Relaxed crystal structures

ZrSnSe3 (Pnma), relaxed in r2SCAN:
{"group": "Pnma", "cell": {"a": 9.89, "b": 3.876, "c": 14.806}, "sites": [["Sn", "4c", 0.4394, 0.75, 0.1635], ["Zr", "4c", 0.1553, 0.25, 0.0496], ["Se", "4c", 0.9837, 0.75, 0.1079], ["Se", "4c", 0.3241, 0.75, 0.9913], ["Se", "4c", 0.2628, 0.25, 0.2159]]}

HfSnSe3 (Pnma), relaxed in r2SCAN:
{"group": "Pnma", "cell": {"a": 9.837, "b": 3.845, "c": 14.877}, "sites": [["Sn", "4c", 0.4393, 0.75, 0.1643], ["Hf", "4c", 0.1538, 0.25, 0.0508], ["Se", "4c", 0.9811, 0.75, 0.1065], ["Se", "4c", 0.322, 0.75, 0.9933], ["Se", "4c", 0.2595, 0.25, 0.2151]]}
